Relaxed structures: amorphous SiO2/HfO2 with an oxide layer of 75% Li and 25% Mg

Each slab has the added oxide between SiO2 below and HfO2 above. Learned potentials melted, quenched and relaxed it. DFT then relaxed only its middle, for up to 12 steps.

A slab (Hf24Li6Mg2O101Si24), relaxed in r2SCAN:
157
Lattice="10.5 0 0 0 10.5 0 0 0 28" pbc="T T F"
O 2.996 5.014 5.248
O 5.366 3.873 5.649
O 5.246 6.572 5.588
Si 4.455 5.193 5.951
O 0.257 4.085 6.212
O 7.318 8.254 6.183
Si 1.819 4.564 6.315
O 7.016 1.911 6.387
O 10.146 8.079 6.537
Si 5.887 7.631 6.673
O 3.101 0.407 6.769
O 2.465 3.141 6.836
Si 5.922 2.995 6.909
O 4.772 8.794 6.926
O 1.563 6.036 6.979
Si 8.675 8.676 7.021
O 8.685 10.321 7.07
Si 8.118 1.306 7.421
Si 0.922 7.451 7.418
O 2.119 8.527 7.355
Si 3.167 1.871 7.517
O 9.255 2.443 7.532
Si 3.418 9.474 7.502
O 4.248 5.209 7.608
O 4.739 2.2 7.665
Si 10.026 3.853 7.665
O 6.521 4.073 8
O 6.17 6.789 8.046
O 9.201 5.213 8.066
O 8.483 7.932 8.446
Si 5.619 5.339 8.519
O 7.323 1.287 8.836
O 0.644 3.569 8.819
O 0.328 7.123 8.911
O 2.486 1.594 8.972
Si 9.276 6.598 8.965
O 3.622 9.763 9.104
Si 3.586 0.71 9.886
O 5.269 5.251 10.041
Si 6.604 0.793 10.202
O 5.06 1.368 10.173
Si 0.49 3.268 10.417
O 8.722 6.26 10.46
O 6.324 9.749 10.612
O 0.554 1.675 10.721
O 9.421 3.541 10.876
O 1.756 3.978 11.171
O 7.771 1.277 11.262
O 2.939 0.647 11.357
O 6.754 3.5 11.415
Si 5.635 4.684 11.509
Si 1.357 0.728 11.717
Si 8.197 2.811 11.732
Li 1.326 7.93 11.783
O 0.687 9.784 11.829
Si 7.964 6.511 11.909
O 7.652 8.077 11.951
Si 6.3 8.981 12.078
O 4.258 4.259 12.203
O 6.507 5.86 12.173
O 4.885 8.228 12.344
O 2.865 6.405 12.402
Si 2.329 4.796 12.532
Li 8.429 0.093 12.666
O 0.722 5.269 12.927
Li 4.028 2.596 12.964
O 8.704 2.66 13.228
O 8.835 5.967 13.157
O 6.744 9.992 13.239
O 1.278 1.196 13.272
Si 3.729 7.525 13.313
O 0.086 7.863 13.254
Li 10.25 3.695 13.576
Si 10.325 6.361 13.713
O 2.652 8.671 13.762
O 2.505 3.808 13.854
Hf 0.632 9.675 13.946
O 4.394 6.715 14.548
O 9.219 10.318 14.453
O 4.083 1.938 14.692
Li 3.85 4.859 14.919
Mg 8.836 1.815 15.004
Hf 1.999 2.056 15.066
O 0.135 2.919 15.238
O 0.08 6.245 15.275
Hf 7.15 9.745 15.272
O 5.178 10.152 15.328
O 6.849 1.499 15.447
Li 3.429 9.422 15.399
O 1.466 0.069 15.555
Si 5.228 1.244 15.649
O 6.817 7.877 15.572
Hf 5.269 6.937 16.479
O 4.253 5.163 16.741
O 4.062 8.365 16.868
O 9.41 1.456 16.983
O 9.145 4.8 17.029
O 9.523 8.434 16.99
O 4.683 1.508 17.127
O 1.936 2.377 17.092
Hf 10.465 6.572 17.22
Hf 0.031 3.288 17.267
Mg 0.132 10.207 17.352
O 7.25 10.087 17.501
O 1.218 4.886 17.811
O 1.53 7.53 17.799
O 6.82 6.625 17.992
O 7.01 3.131 18.292
O 1.856 10.318 18.274
Hf 8.011 1.397 18.432
Hf 3.157 4.98 18.392
Hf 8.138 8.475 18.412
Hf 3.253 1.337 18.46
Hf 7.836 4.902 18.532
Hf 2.998 8.609 18.53
O 9.492 3.068 19.009
O 3.871 3.243 19.033
O 4.004 6.7 19.003
O 9.28 6.651 18.96
O 9.29 10.165 19.021
O 4.275 10.184 19.073
O 2.901 1.444 20.633
O 8.152 1.444 20.622
O 2.902 4.923 20.632
O 8.153 4.922 20.624
O 2.915 8.433 20.628
O 8.166 8.433 20.619
O 0.182 1.435 20.829
O 5.43 1.435 20.828
O 0.183 4.928 20.829
O 5.431 4.928 20.828
O 0.193 8.431 20.819
O 5.441 8.432 20.816
Hf 4.314 3.182 21.119
Hf 9.566 3.181 21.112
Hf 4.326 6.681 21.11
Hf 9.579 6.679 21.106
Hf 4.326 10.182 21.112
Hf 9.578 10.182 21.104
Hf 1.656 1.432 22.22
Hf 6.909 1.433 22.211
Hf 1.658 4.928 22.219
Hf 6.909 4.928 22.212
Hf 1.664 8.43 22.213
Hf 6.916 8.431 22.204
O 0.508 3.181 22.642
O 2.952 3.184 22.601
O 5.761 3.183 22.641
O 8.203 3.183 22.592
O 0.519 6.684 22.637
O 2.96 6.68 22.583
O 5.771 6.686 22.632
O 8.21 6.68 22.574
O 0.518 10.178 22.635
O 2.96 10.184 22.584
O 5.772 10.179 22.634
O 8.211 10.184 22.573

A slab (Hf24Li6Mg2O101Si24), relaxed in r2SCAN:
157
Lattice="10.5 0 0 0 10.5 0 0 0 28" pbc="T T F"
O 10.183 8.895 5.393
O 0.717 1.18 5.617
O 10.373 3.712 5.742
O 9.416 6.224 5.665
O 7.665 4.291 6.014
O 4.187 0.811 6.111
Si 0.645 10.102 6.088
O 5.076 3.48 6.156
Si 9.2 7.764 6.159
O 7.568 8.087 6.213
O 2.205 9.547 6.244
O 2.51 2.918 6.293
Si 9.216 4.729 6.318
Si 0.905 2.618 6.419
O 4.89 8.663 6.566
Si 3.995 2.358 6.685
O 5.842 6.102 6.724
Si 6.223 4.49 6.762
Si 3.746 9.859 6.785
Si 6.169 7.696 7.022
O 10.27 10.38 7.422
O 9.73 7.758 7.694
O 9.373 4.705 7.948
O 0.59 2.769 8.039
O 4.166 2.169 8.305
O 6.368 3.982 8.29
Si 9.988 9.17 8.435
O 3.679 10.112 8.405
O 6.127 0.39 8.587
O 6.428 7.874 8.645
Si 10.389 3.931 8.961
Si 4.596 0.791 9.068
O 0.977 9.071 9.056
O 8.571 9.499 9.113
O 0.842 5.168 9.408
Si 7.477 0.151 9.544
O 8.259 1.53 9.674
Si 6.351 4.418 9.857
O 7.218 5.758 9.924
Si 6.871 7.3 10.086
O 9.755 3.353 10.293
O 4.893 4.745 10.501
O 4.404 0.72 10.671
Si 1.09 8.868 10.669
Si 8.511 2.545 10.931
O 7.112 3.437 10.916
Si 1.099 5.7 10.907
O 5.548 7.687 10.904
O 1.347 7.309 10.98
O 8.174 7.741 10.965
O 7.36 10.159 11.114
O 2.402 4.875 11.336
O 10.183 9.423 11.329
O 2.23 9.799 11.288
Si 8.573 9.166 11.631
Si 3.92 4.97 11.789
O 10.386 5.318 11.889
Si 3.577 10.469 11.878
O 8.795 2.135 12.435
Si 5.027 7.736 12.42
O 4.046 6.426 12.542
O 4.377 9.23 12.588
O 4.171 3.761 12.818
O 3.089 1.157 12.896
Li 7.619 4.273 13.144
O 8.626 9.114 13.237
O 6.235 7.363 13.425
Si 10.325 5.138 13.508
Si 3.866 2.412 13.674
Li 10.496 9.674 13.667
O 8.864 5.793 13.84
O 5.3 1.722 13.873
O 1.197 5.816 14.034
O 10.421 3.654 14.133
Hf 8.005 7.55 14.302
Hf 9.289 1.95 14.577
O 7.278 3.423 14.721
O 0.196 0.63 14.824
O 7.587 0.875 14.75
Si 6.473 1.992 14.935
O 0.543 8.416 14.924
O 3.061 2.793 15.01
Li 1.736 4.151 14.962
Li 1.975 1.115 15.075
Li 5.414 7.006 15.319
Hf 2.001 7.127 15.325
O 3.75 8.025 15.294
O 7.073 7.837 15.879
O 5.851 2.3 16.417
O 9.07 2.603 16.528
O 2.41 5.374 16.474
O 2.236 0.059 16.665
O 5.679 5.133 16.679
Hf 0.267 9.52 16.694
O 8.908 5.226 16.767
Mg 4.012 3.893 16.873
Hf 7.425 3.885 16.941
O 5.556 10.101 16.912
O 9.017 10.451 16.853
Hf 3.804 9.204 17.062
O 1.813 7.941 17.22
Li 10.416 3.984 17.349
O 9.665 7.988 17.333
Mg 7.477 9.158 17.319
O 3.816 2.309 18.074
O 4.137 7.552 18.145
O 0.509 2.382 18.225
Hf 5.664 1.141 18.261
Hf 9.122 1.321 18.277
Hf 2.294 6.259 18.335
Hf 9.002 6.456 18.31
Hf 2.125 1.261 18.397
O 7.353 2.431 18.419
Hf 5.717 6.307 18.377
O 7.241 7.553 18.486
O 0.43 5.461 18.715
O 0.442 10.324 18.713
O 7.348 5.006 18.798
O 3.88 5.057 18.787
O 3.815 10.325 18.829
O 7.362 10.456 18.847
O 2.136 1.035 20.445
O 5.635 1.032 20.446
O 9.142 1.037 20.447
O 2.134 6.285 20.444
O 5.639 6.281 20.442
O 9.146 6.287 20.445
O 2.132 3.757 20.642
O 5.635 3.755 20.639
O 9.136 3.758 20.639
O 2.137 9.008 20.645
O 5.636 9.005 20.639
O 9.138 9.008 20.644
Hf 0.385 4.874 20.928
Hf 3.883 4.869 20.924
Hf 7.384 4.87 20.926
Hf 0.387 10.123 20.932
Hf 3.885 10.121 20.93
Hf 7.385 10.119 20.931
Hf 2.132 2.284 22.031
Hf 5.632 2.283 22.03
Hf 9.135 2.287 22.031
Hf 2.136 7.533 22.031
Hf 5.636 7.531 22.029
Hf 9.139 7.535 22.033
O 0.386 0.993 22.404
O 3.884 0.988 22.404
O 7.381 0.988 22.402
O 0.386 6.241 22.404
O 3.887 6.236 22.397
O 7.386 6.238 22.398
O 0.381 3.435 22.457
O 3.884 3.429 22.452
O 7.384 3.43 22.453
O 0.388 8.683 22.461
O 3.888 8.678 22.456
O 7.384 8.68 22.456

A slab (Hf24Li6Mg2O101Si24), relaxed in r2SCAN:
157
Lattice="10.5 0 0 0 10.5 0 0 0 28" pbc="T T F"
O 1.71 0.561 5.46
O 2.025 3.406 5.587
O 2.77 6.049 5.849
O 9.518 6.581 5.839
O 8.828 3.955 5.898
O 10.242 9.147 5.933
O 4.935 7.755 5.962
O 2.35 8.626 5.967
Si 1.447 2 6.18
O 10.325 1.927 6.303
Si 1.227 9.735 6.303
O 7.623 1.511 6.408
Si 3.375 7.465 6.418
O 7.717 8.217 6.514
Si 2.111 4.739 6.563
Si 9.323 7.994 6.622
Si 8.882 2.516 6.675
Si 9.522 5.212 6.682
Si 6.15 8.318 6.934
O 5.924 9.937 7.026
O 0.576 4.932 7.062
Si 6.875 0.625 7.574
O 2.175 1.933 7.638
O 3.033 4.495 7.859
O 1.116 10.161 7.892
O 8.635 5.38 8.05
O 3.365 7.484 8.043
O 9.944 7.774 8.128
O 8.842 2.826 8.273
O 5.944 7.46 8.314
O 8.086 10.448 8.419
O 5.98 1.523 8.566
Si 1.67 0.915 8.79
Si 8.258 4.146 9.025
Si 4.543 7.228 9.133
O 6.67 3.954 9.248
O 0.105 1.291 9.374
Si 3.119 4.558 9.469
Si 9.157 0.524 9.553
Si 9.612 7.959 9.712
O 4.166 5.797 9.834
Si 6.612 2.331 9.967
O 1.598 4.782 9.986
O 2.527 0.766 10.084
O 3.677 3.148 10.103
O 4.469 8.512 10.098
O 9.687 9.549 10.124
O 8.066 1.544 10.331
O 9.325 4.471 10.258
O 8.143 7.499 10.319
O 0.116 6.894 10.433
Si 0.2 5.272 10.669
O 4.818 0.673 10.777
Si 3.555 1.722 10.903
Si 5.09 9.627 11.074
O 6.706 9.535 11.157
O 6.092 2.702 11.488
Si 7.609 8.275 11.633
O 0.423 4.993 12.232
O 3.104 1.867 12.408
O 8.866 8.754 12.521
O 4.449 9.132 12.486
O 6.575 7.393 12.567
Si 5.279 8.035 13.37
Hf 6.059 2.681 13.538
Li 2.621 8.382 13.501
Si 0.641 4.407 13.706
O 4.249 6.904 13.85
O 2.054 3.73 14.008
O 0.725 8.544 14.024
Si 9.592 8.656 13.956
O 9.951 3.409 14.099
O 4.925 1.106 14.203
O 7.747 2.021 14.181
Hf 2.967 1.974 14.417
Mg 9.818 1.312 14.508
O 6.785 4.432 14.543
Li 3.138 5.313 14.523
O 8.999 7.196 14.54
O 0.766 5.768 14.635
Li 7.213 6.371 14.595
O 5.824 8.807 14.689
O 4.458 3.546 14.821
O 1.276 0.849 14.85
O 9.295 9.931 14.872
O 3.178 9.21 15.21
Hf 8.387 3.537 15.515
Si 10.063 6.394 15.511
Mg 4.542 7.54 15.737
Hf 1.276 9.493 15.84
Hf 4.931 10.332 15.88
Hf 5.328 4.617 16.329
O 9.348 5.178 16.262
O 3.415 1.252 16.41
O 9.419 2.009 16.362
O 3.596 5.936 16.447
O 6.301 6.441 16.355
O 0.076 7.543 16.529
Li 8.269 10.329 16.547
O 6.509 0.752 16.642
O 7.044 3.587 17.067
O 5.046 8.717 17.316
O 10.383 10.058 17.405
O 2.216 8.655 17.583
O 1.188 3.087 17.79
O 4.653 3.453 17.836
O 8.014 8.9 17.821
Li 0.286 4.746 18.034
Hf 10.294 1.505 18.07
Hf 3.018 6.959 18.14
Hf 6.575 7.482 18.092
Hf 6.453 1.987 18.169
Hf 3.01 2.295 18.151
Hf 9.745 8.143 18.29
Li 3.136 9.954 18.604
O 1.661 0.802 18.749
O 4.726 0.981 18.738
O 8.339 1.261 18.715
O 1.335 6.15 18.702
O 8.448 6.559 18.653
O 4.925 6.355 18.75
O 3.128 2.279 20.325
O 6.628 2.286 20.33
O 10.121 2.283 20.319
O 3.136 7.527 20.32
O 6.643 7.534 20.324
O 10.127 7.529 20.315
O 3.133 5 20.521
O 6.632 5.007 20.527
O 10.132 5 20.517
O 3.135 10.252 20.512
O 6.633 10.256 20.52
O 10.129 10.255 20.509
Hf 1.38 0.867 20.798
Hf 4.883 0.87 20.811
Hf 8.381 0.874 20.804
Hf 1.382 6.113 20.802
Hf 4.883 6.118 20.809
Hf 8.385 6.122 20.806
Hf 3.128 3.529 21.913
Hf 6.63 3.536 21.917
Hf 10.128 3.53 21.909
Hf 3.134 8.781 21.903
Hf 6.638 8.784 21.909
Hf 10.133 8.783 21.899
O 1.373 2.233 22.274
O 4.876 2.236 22.287
O 8.381 2.241 22.282
O 1.38 4.677 22.336
O 4.877 4.679 22.341
O 8.382 4.684 22.338
O 1.382 7.486 22.268
O 4.888 7.487 22.279
O 8.392 7.49 22.281
O 1.384 9.927 22.324
O 4.883 9.927 22.333
O 8.386 9.934 22.331

A slab (Hf24Li6Mg2O101Si24), relaxed in r2SCAN:
157
Lattice="10.5 0 0 0 10.5 0 0 0 28" pbc="T T F"
O 8.546 9.016 5.276
O 9.991 1.163 5.473
O 8.214 6.169 5.506
O 1.482 3.083 5.901
O 9.409 3.753 5.918
Si 7.879 7.685 6.039
Si 9.007 10.452 6.027
O 6.736 4.058 6.102
O 7.59 0.715 6.244
O 2.165 5.665 6.185
O 6.249 7.796 6.195
Si 10.462 2.546 6.262
Si 8.198 4.75 6.348
O 4.088 3.887 6.522
O 3.49 7.952 6.488
Si 2.477 4.132 6.669
O 5.176 10.099 6.711
Si 4.969 8.501 6.933
Si 2.273 7.023 7.083
O 0.841 7.789 7.132
Si 5.566 3.624 7.15
Si 6.334 0.602 7.263
O 9.816 9.944 7.352
O 5.664 2.043 7.463
O 8.616 7.689 7.477
O 10.492 2.224 7.845
Si 10.016 8.405 7.853
O 8.33 4.993 7.965
O 2.137 4.033 8.254
O 5.89 4.426 8.549
O 4.992 8.235 8.521
O 6.987 0.029 8.628
O 2.608 6.528 8.608
Si 7.31 4.896 9.229
Si 0.067 1.686 9.332
O 1.437 0.86 9.403
Si 2.539 5.126 9.404
O 10.245 8.242 9.418
O 9.215 0.886 9.537
O 3.057 9.406 9.929
Si 7.809 0.27 9.974
Si 4.485 8.65 10.039
O 3.97 4.799 10.102
O 8.135 3.979 10.282
O 6.587 5.994 10.269
O 10.486 2.72 10.605
O 1.433 5.219 10.563
Si 2.043 10.473 10.626
O 6.909 1.333 10.757
O 4.239 7.25 10.815
O 8.366 9.461 10.784
Si 5.011 5.83 10.874
Si 9.896 8.855 10.87
O 5.499 9.43 11.052
O 0.668 9.78 11.28
Si 9.198 3.409 11.369
O 2.675 0.827 11.786
O 9.819 7.709 11.986
O 9.93 4.651 12.137
Si 1.053 4.989 12.122
Si 6.947 1.671 12.355
O 8.466 2.41 12.422
O 4.972 5.408 12.395
Li 1.352 1.85 12.511
Mg 8.087 6.998 12.533
O 1.878 3.698 12.746
Si 5.844 9.385 12.707
Mg 4.286 3.664 12.816
O 5.826 2.632 12.868
O 6.795 0.193 13.036
O 1.47 6.216 13.078
O 6.65 8.053 13.107
Li 3.69 6.708 13.151
Li 2.866 10.31 13.296
O 4.475 9.367 13.582
Hf 0.34 7.835 13.927
O 8.984 6.576 14.173
O 2.056 8.77 14.258
O 1.558 1.558 14.431
O 9.698 9.391 14.379
O 3.764 4.085 14.65
Hf 1.737 3.64 14.872
O 4.169 6.649 15.134
Li 6.787 7.989 15.069
O 0.055 4.471 15.27
Hf 3.669 8.64 15.499
Si 3.95 5.208 15.834
Hf 9.317 5.85 15.916
Si 1.64 1.038 15.974
O 0.348 7.348 15.989
O 5.548 9.049 16.112
Hf 9.33 9.625 16.257
O 2.918 0.095 16.394
O 2.452 5.011 16.504
O 7.888 0.395 16.598
O 1.968 2.531 16.615
O 8.106 7.817 16.552
O 0.344 0.409 16.667
O 7.985 4.34 16.687
O 5.054 4.655 16.901
Hf 6.322 3.161 17.145
O 2.905 7.887 17.21
O 5.23 1.519 17.384
Hf 6.215 10.217 17.503
O 9.761 6.132 18.025
Hf 1.144 7.563 17.969
Hf 1.797 3.975 18.248
O 9.984 8.832 18.191
O 10.45 3.505 18.295
Hf 3.215 0.441 18.544
Hf 8.324 7.646 18.57
Hf 8.732 4.363 18.659
O 4.663 9.719 18.732
O 7.22 2.921 18.843
Li 4.04 7.964 18.948
Li 10.487 0.069 19.028
O 1.788 5.917 19.006
O 7.266 9.288 18.987
O 1.859 9.543 19.022
O 2.362 2.283 19.103
O 7.39 5.924 19.088
O 3.349 0.67 20.7
O 8.601 0.672 20.709
O 3.348 4.174 20.702
O 8.598 4.175 20.709
O 3.35 7.672 20.701
O 8.6 7.671 20.708
O 0.821 0.677 20.9
O 6.073 0.679 20.9
O 0.82 4.176 20.897
O 6.072 4.178 20.9
O 0.822 7.676 20.899
O 6.074 7.678 20.902
Hf 1.935 2.428 21.185
Hf 7.187 2.428 21.192
Hf 1.936 5.926 21.185
Hf 7.188 5.927 21.194
Hf 1.937 9.426 21.186
Hf 7.189 9.428 21.193
Hf 4.6 0.675 22.286
Hf 9.853 0.676 22.292
Hf 4.601 4.176 22.286
Hf 9.853 4.176 22.291
Hf 4.601 7.676 22.287
Hf 9.853 7.676 22.291
O 0.499 2.427 22.713
O 3.306 2.425 22.656
O 5.747 2.427 22.714
O 8.557 2.428 22.665
O 0.5 5.925 22.712
O 3.308 5.928 22.657
O 5.747 5.926 22.714
O 8.558 5.928 22.668
O 0.499 9.427 22.712
O 3.307 9.424 22.659
O 5.747 9.429 22.713
O 8.559 9.424 22.666

A slab (Hf24Li6Mg2O101Si24), relaxed in r2SCAN:
157
Lattice="10.5 0 0 0 10.5 0 0 0 28" pbc="T T F"
O 1.194 2.421 5.359
O 9.444 0.815 5.718
O 1.853 4.984 5.741
O 3.773 2.955 5.784
O 1.628 7.661 5.836
O 5.391 8.342 5.993
O 7.312 9.922 6.017
O 5.031 0.62 6.133
Si 2.246 3.444 6.076
O 3.962 6.274 6.063
O 1.341 10.381 6.137
Si 0.433 1.247 6.18
O 9.752 8.802 6.307
Si 2.404 6.354 6.431
O 6.418 5.698 6.564
Si 0.856 8.887 6.575
Si 5.823 9.786 6.606
Si 8.786 10.09 6.57
Si 4.861 2.137 6.691
O 6.269 3.005 6.703
Si 5.295 6.881 6.706
Si 6.443 4.4 7.556
O 0.125 1.775 7.684
O 2.088 3.343 7.675
O 2.34 6.485 8.06
O 4.353 1.982 8.242
O 1.108 8.76 8.172
O 5.719 9.681 8.235
O 8.699 10.322 8.185
O 5.27 7.155 8.308
O 5.158 4.375 8.551
O 7.704 4.504 8.587
Si 0.986 2.712 8.664
Si 1.553 7.498 9.074
Si 5.941 8.342 9.164
O 0.121 3.906 9.311
O 0.162 6.686 9.257
Si 4.817 2.967 9.433
O 7.401 7.707 9.642
O 1.441 1.733 9.835
Mg 9.335 10.003 9.87
Si 0.219 5.308 10.094
O 6.119 2.385 10.225
Si 7.854 4.404 10.199
O 2.199 8.199 10.376
O 5.099 8.63 10.486
O 3.637 2.949 10.555
O 9.016 5.617 10.567
O 7.943 0.447 10.742
O 8.451 3.07 10.836
Si 8.408 7.276 10.845
Si 2.54 1.814 11.015
O 3.113 0.292 11.068
O 6.585 4.884 11.112
O 1.407 5.383 11.089
Si 7.373 1.848 11.157
O 9.387 8.459 11.166
Si 2.384 9.391 11.523
Si 4.964 8.349 12.07
Li 7.599 9.82 12.087
O 7.618 6.908 12.234
O 1.014 9.786 12.23
O 1.754 2.271 12.342
O 4.998 6.686 12.257
Si 6.376 5.85 12.396
O 3.442 8.668 12.535
Mg 2.113 5.977 12.729
O 7.127 1.796 12.777
O 6.075 9.123 12.869
O 1.004 7.296 13.573
O 8.73 10.282 13.584
O 1.05 4.538 13.682
Si 1.76 3.074 13.752
Li 7.589 8.188 13.827
Hf 10.429 9.078 13.809
O 6.388 5.235 13.901
Si 7.831 1.056 14.107
O 3.297 3.265 14.152
O 9.222 7.703 14.702
Li 5.396 9.455 14.678
O 8.664 2.185 14.9
O 1.075 2.166 14.968
Li 7.308 3.788 15.049
Hf 0.091 6.19 15
O 6.335 7.628 15.029
O 6.669 0.515 15.086
O 9.104 4.821 15.142
O 4.086 5.782 15.054
Si 5.637 6.176 15.109
O 3.849 0.211 15.357
O 0.724 9.769 15.475
Hf 10.016 3.316 15.916
O 5.579 3.026 15.983
Hf 3.812 3.846 15.961
Hf 2.097 0.64 16.265
O 1.093 4.738 16.3
Hf 5.27 1.032 16.46
O 0.872 7.268 16.523
O 6.111 5.829 16.634
O 5.678 9.284 16.868
O 3.287 2.14 16.996
Hf 7.279 7.91 16.985
O 8.803 9.062 17.332
Hf 0.274 9.057 17.543
O 2.63 9.698 17.605
O 9.073 3.333 17.653
O 8.544 6.379 17.682
O 0.531 0.62 17.821
O 3.485 4.734 17.818
Hf 1.704 5.997 17.938
O 3.548 7.221 18.265
Hf 5.079 5.809 18.397
Hf 4.371 9.136 18.366
O 5.136 0.667 18.487
Li 9.798 1.864 18.604
Hf 8.773 4.938 18.823
O 6.121 7.638 18.783
Li 3.87 2.125 18.851
O 6.561 4.46 18.935
O 0.558 4.613 18.891
O 0.834 7.653 18.918
O 4.723 2.439 20.494
O 9.973 2.44 20.493
O 4.722 5.942 20.493
O 9.972 5.942 20.492
O 4.722 9.439 20.492
O 9.972 9.442 20.491
O 2.001 2.433 20.689
O 7.251 2.434 20.69
O 2.001 5.932 20.688
O 7.251 5.932 20.691
O 2.001 9.433 20.688
O 7.25 9.433 20.688
Hf 0.887 0.683 20.977
Hf 6.138 0.682 20.976
Hf 0.888 4.183 20.977
Hf 6.138 4.184 20.978
Hf 0.888 7.683 20.975
Hf 6.138 7.683 20.977
Hf 3.473 2.432 22.079
Hf 8.725 2.434 22.078
Hf 3.473 5.932 22.078
Hf 8.724 5.933 22.077
Hf 3.474 9.431 22.077
Hf 8.724 9.433 22.077
O 4.769 0.685 22.449
O 4.769 4.187 22.45
O 10.019 4.188 22.447
O 4.769 7.688 22.45
O 10.019 7.688 22.448
O 2.329 0.682 22.503
O 7.579 0.683 22.501
O 10.019 0.688 22.45
O 2.328 4.182 22.503
O 7.578 4.183 22.506
O 2.328 7.682 22.501
O 7.579 7.683 22.502

A slab (Hf24Li6Mg2O101Si24), relaxed in r2SCAN:
157
Lattice="10.5 0 0 0 10.5 0 0 0 28" pbc="T T F"
O 4.05 3.231 5.406
O 6.595 4.036 5.479
O 1.349 4.02 5.659
O 7.47 6.649 5.669
O 6.12 1.372 5.816
O 5.039 7.69 5.824
O 3.249 5.728 5.889
Si 5.555 2.891 5.991
O 6.96 9.418 6.026
Si 2.902 4.169 6.139
O 9.084 4.483 6.077
Si 7.578 5.099 6.243
Si 6.583 7.89 6.306
O 8.576 0.774 6.497
Si 0.034 3.964 6.643
Si 3.808 7.034 6.653
Si 7.029 0.372 6.752
O 2.605 8.134 6.763
O 0.008 2.388 7.031
O 0.534 10.145 6.995
Si 9.966 0.881 7.308
O 5.448 2.96 7.597
Si 1.488 8.949 7.649
O 2.979 3.756 7.73
O 0.316 5.029 7.835
O 6.995 5.216 7.779
O 6.71 7.757 7.93
O 4.504 6.445 8.027
O 0.514 7.755 8.205
O 6.599 0.377 8.377
Si 6.077 6.374 8.497
Si 4.164 3.02 8.554
O 2.411 9.719 8.734
O 9.461 0.794 8.837
Si 0.559 6.25 8.846
O 3.743 1.508 8.963
O 1.954 5.991 9.606
Si 2.719 0.459 9.732
Si 6.827 10.072 9.787
O 4.772 3.837 9.863
O 9.823 6.21 9.919
O 8.049 9.135 9.988
O 6.138 6.155 10.087
O 5.433 9.211 10.089
O 1.284 1.13 10.154
Si 10.166 1.27 10.225
O 9.852 2.872 10.415
O 7.457 4.014 10.492
Si 5.963 4.607 10.652
Li 7.62 7.68 10.848
O 6.883 0.819 10.916
O 3.321 7.758 10.933
Si 2.376 6.483 11.091
O 3.359 10.353 11.11
Si 4.335 9.006 11.245
Si 8.754 3.59 11.352
O 9.486 0.569 11.549
Si 9.936 6.365 11.523
O 3.09 5.255 11.851
O 0.962 6.786 11.869
Si 7.976 0.986 12.084
O 9.486 4.835 12.147
O 5.661 4.826 12.221
O 8.807 7.211 12.253
O 8.199 2.57 12.486
O 4.912 8.768 12.717
Si 4.239 5.091 13.005
O 7.431 0.319 13.462
Li 3.365 9.679 13.643
O 3.903 3.651 13.683
Mg 8.504 5.999 13.734
Li 1.873 3.815 13.829
O 4.665 0.564 13.914
O 4.255 6.323 13.986
Mg 5.64 7.644 14.201
Si 6.169 0.286 14.49
O 1.54 5.455 14.539
Li 0.931 0.434 14.693
O 6.955 6.284 14.809
Li 2.695 6.939 14.829
O 1.895 9.306 14.804
O 1.972 2.089 14.867
Hf 3.946 2.168 14.923
O 9.458 5.557 15.337
O 6.302 9.354 15.276
O 6.142 1.604 15.524
Si 0.521 5.553 15.73
O 0.6 0.552 16.642
O 3.597 3.295 16.597
Hf 7.573 5.707 16.606
O 3.436 7.809 16.613
O 3.24 0.54 16.712
O 0.82 6.901 16.68
Hf 1.949 9.219 16.706
O 8.562 3.757 16.803
O 0.817 4.2 16.77
O 8.637 7.563 16.806
O 8.195 0.417 16.927
Hf 1.746 2.228 17.003
Hf 7.273 8.989 17.132
Hf 7.235 2.325 17.183
O 6.137 4.254 17.25
O 6.196 7.12 17.408
Li 1.925 5.721 17.798
Hf 4.455 7.59 18.25
O 0.424 9.117 18.209
O 5.626 9.461 18.197
Hf 9.763 0.396 18.273
Hf 4.509 3.812 18.295
Hf 4.316 0.447 18.42
O 5.63 1.997 18.382
Hf 9.855 4.024 18.413
Hf 9.949 7.333 18.366
O 0.368 2.223 18.496
O 3.614 5.671 18.648
O 8.429 5.676 18.681
O 3.056 2.215 18.806
O 3.128 9.23 18.805
O 8.434 9.186 18.841
O 8.388 2.174 18.855
O 0.46 5.657 18.906
O 4.328 0.44 20.473
O 9.576 0.44 20.466
O 4.325 3.936 20.473
O 9.574 3.937 20.468
O 4.323 7.434 20.467
O 9.572 7.436 20.461
O 1.798 0.439 20.667
O 7.045 0.435 20.663
O 1.795 3.937 20.667
O 7.044 3.934 20.666
O 1.791 7.437 20.656
O 7.043 7.436 20.656
Hf 8.159 5.686 20.945
Hf 2.909 9.186 20.948
Hf 8.159 9.185 20.943
Hf 2.912 2.189 20.957
Hf 8.16 2.186 20.95
Hf 2.909 5.689 20.951
Hf 0.32 7.436 22.048
Hf 0.322 0.436 22.054
Hf 5.573 0.433 22.058
Hf 0.32 3.937 22.056
Hf 5.572 3.935 22.058
Hf 5.572 7.434 22.051
O 4.274 2.189 22.437
O 9.523 2.189 22.428
O 4.273 5.689 22.428
O 9.521 5.692 22.424
O 4.275 9.185 22.423
O 9.524 9.187 22.418
O 1.466 2.187 22.481
O 6.717 2.183 22.477
O 1.464 5.689 22.475
O 6.717 5.687 22.473
O 1.466 9.184 22.473
O 6.718 9.182 22.473
